Relaxed structures: Fm-3m Ag(100) on Fm-3m LiBr(100)

9 cells of Ag(100) on 5 of LiBr(100), with [01-1] along [01-3]; the film is strained by −0.7% and −0.7% in the plane and +0.9% along its normal. The learned potential PET-MAD placed the film on the substrate, for up to three pairs of terminations. DFT then relaxed up to 6 Å on each side of the interface, with the rest of the substrate held and the rest of the film rigid, and the same atoms of each slab alone.

The interface (Ag54Br35Li35), relaxed in r2SCAN+rVV10:
124
Lattice="3.8478 7.6956 0 -7.6956 3.8478 0 0 0 43.2" pbc="T T F"
Br -1.922 1.92 6.848
Br -5.77 5.768 6.848
Br -1.922 5.768 6.848
Br 1.925 5.768 6.848
Br -1.922 9.615 6.848
Li -7.694 3.849 7.083
Li -3.846 3.849 7.083
Li 0.002 3.849 7.083
Li -3.846 7.697 7.083
Li 0.002 7.697 7.083
Li -1.912 1.931 9.562
Br -3.846 3.845 9.646
Br 0.002 3.845 9.646
Li -5.76 5.779 9.562
Li -1.912 5.779 9.562
Li 1.936 5.779 9.562
Br -3.846 7.692 9.646
Br 0.002 7.692 9.646
Li -1.912 9.627 9.562
Br -3.846 11.54 9.646
Li 0 0 12.328
Br -1.924 1.924 12.328
Li -3.848 3.848 12.328
Li 0 3.848 12.328
Br -5.772 5.772 12.328
Br -1.924 5.772 12.328
Br 1.924 5.772 12.328
Li -3.848 7.696 12.328
Li 0 7.696 12.328
Br -1.924 9.62 12.328
Br 0 0 15.049
Li -1.924 1.924 15.049
Br -3.848 3.848 15.049
Br 0 3.848 15.049
Li -5.772 5.772 15.049
Li -1.924 5.772 15.049
Li 1.924 5.772 15.049
Br -3.848 7.696 15.049
Br 0 7.696 15.049
Li -1.924 9.62 15.049
Li 0 0 17.77
Br -1.924 1.924 17.77
Li -3.848 3.848 17.77
Li 0 3.848 17.77
Br -5.772 5.772 17.77
Br -1.924 5.772 17.77
Br 1.924 5.772 17.77
Li -3.848 7.696 17.77
Li 0 7.696 17.77
Br -1.924 9.62 17.77
Li -1.928 1.93 20.513
Br -0.006 3.847 20.486
Br -3.85 3.853 20.472
Li -5.782 5.777 20.505
Li -1.919 5.775 20.52
Li 1.919 5.763 20.513
Br -3.85 7.694 20.472
Br 0.002 7.696 20.477
Br 3.842 7.695 20.467
Li -1.921 9.62 20.488
Li 0.009 0.027 23.125
Li -3.835 3.828 23.142
Li -3.863 7.709 23.148
Br -1.932 1.929 23.206
Li 0.013 3.864 23.206
Br -5.775 5.768 23.197
Br -1.926 5.791 23.204
Br 1.938 5.775 23.201
Li -0.026 7.697 23.165
Br -1.925 9.633 23.176
Ag 0.942 2.052 26.146
Ag -1.609 9.757 26.139
Ag -1.618 3.347 26.163
Ag -4.174 4.624 26.205
Ag 2.24 4.618 26.153
Ag -0.329 5.906 26.164
Ag -2.901 7.187 26.189
Ag 3.517 7.188 26.214
Ag 0.953 8.459 26.178
Ag -0.968 1.42 28.186
Ag -3.541 2.696 28.175
Ag -6.102 3.979 28.183
Ag 0.31 3.977 28.155
Ag -2.251 5.26 28.197
Ag 1.587 6.541 28.192
Ag -4.826 6.553 28.182
Ag -0.968 7.832 28.17
Ag -3.534 9.105 28.18
Ag 0.951 2.06 30.232
Ag -1.611 3.338 30.235
Ag -4.181 4.621 30.24
Ag 2.231 4.619 30.234
Ag -0.33 5.902 30.235
Ag -2.894 7.189 30.238
Ag 3.519 7.185 30.242
Ag 0.95 8.471 30.237
Ag -1.612 9.75 30.229
Ag -0.972 1.414 32.314
Ag -3.537 2.697 32.314
Ag -6.103 3.98 32.314
Ag 0.311 3.98 32.314
Ag -2.255 5.262 32.314
Ag -4.82 6.545 32.314
Ag 1.593 6.545 32.314
Ag -0.972 7.827 32.314
Ag -3.537 9.11 32.314
Ag 0.949 2.054 34.38
Ag -1.616 3.337 34.38
Ag -4.181 4.62 34.38
Ag 2.232 4.62 34.38
Ag -0.333 5.902 34.38
Ag -2.898 7.185 34.38
Ag 3.515 7.185 34.38
Ag 0.95 8.468 34.38
Ag -1.616 9.75 34.38
Ag -0.975 1.415 36.407
Ag -3.54 2.697 36.407
Ag -6.105 3.98 36.407
Ag 0.308 3.98 36.407
Ag -2.257 5.263 36.407
Ag -4.823 6.545 36.407
Ag 1.59 6.545 36.407
Ag -0.975 7.828 36.407
Ag -3.54 9.11 36.407

The strained slab of Fm-3m Ag(100) alone (Ag54), relaxed in r2SCAN+rVV10:
54
Lattice="3.8478 7.6956 0 -7.6956 3.8478 0 0 0 24" pbc="T T F"
Ag 0.953 2.051 6.9
Ag -1.612 3.334 6.9
Ag -4.178 4.617 6.9
Ag 2.236 4.617 6.9
Ag -0.33 5.899 6.9
Ag -2.895 7.182 6.9
Ag 3.518 7.182 6.9
Ag 0.953 8.464 6.9
Ag -1.612 9.747 6.9
Ag -0.971 1.41 8.903
Ag -3.536 2.692 8.903
Ag -6.101 3.975 8.903
Ag 0.312 3.975 8.903
Ag -2.253 5.258 8.903
Ag -4.819 6.54 8.903
Ag 1.594 6.54 8.903
Ag -0.971 7.823 8.903
Ag -3.536 9.105 8.903
Ag 0.954 2.051 10.952
Ag -1.611 3.334 10.952
Ag -4.177 4.616 10.952
Ag 2.236 4.616 10.952
Ag -0.329 5.899 10.952
Ag -2.894 7.181 10.952
Ag 3.519 7.181 10.952
Ag 0.954 8.464 10.952
Ag -1.611 9.747 10.952
Ag -0.969 1.41 13.029
Ag -3.535 2.692 13.029
Ag -6.1 3.975 13.029
Ag 0.313 3.975 13.029
Ag -2.252 5.258 13.029
Ag -4.817 6.54 13.029
Ag 1.596 6.54 13.029
Ag -0.969 7.823 13.029
Ag -3.535 9.105 13.029
Ag 0.952 2.05 15.096
Ag -1.613 3.332 15.096
Ag -4.178 4.615 15.096
Ag 2.235 4.615 15.096
Ag -0.33 5.898 15.096
Ag -2.896 7.18 15.096
Ag 3.517 7.18 15.096
Ag 0.952 8.463 15.096
Ag -1.613 9.745 15.096
Ag -0.972 1.41 17.123
Ag -3.537 2.693 17.123
Ag -6.103 3.975 17.123
Ag 0.31 3.975 17.123
Ag -2.255 5.258 17.123
Ag -4.82 6.541 17.123
Ag 1.593 6.541 17.123
Ag -0.972 7.823 17.123
Ag -3.537 9.106 17.123
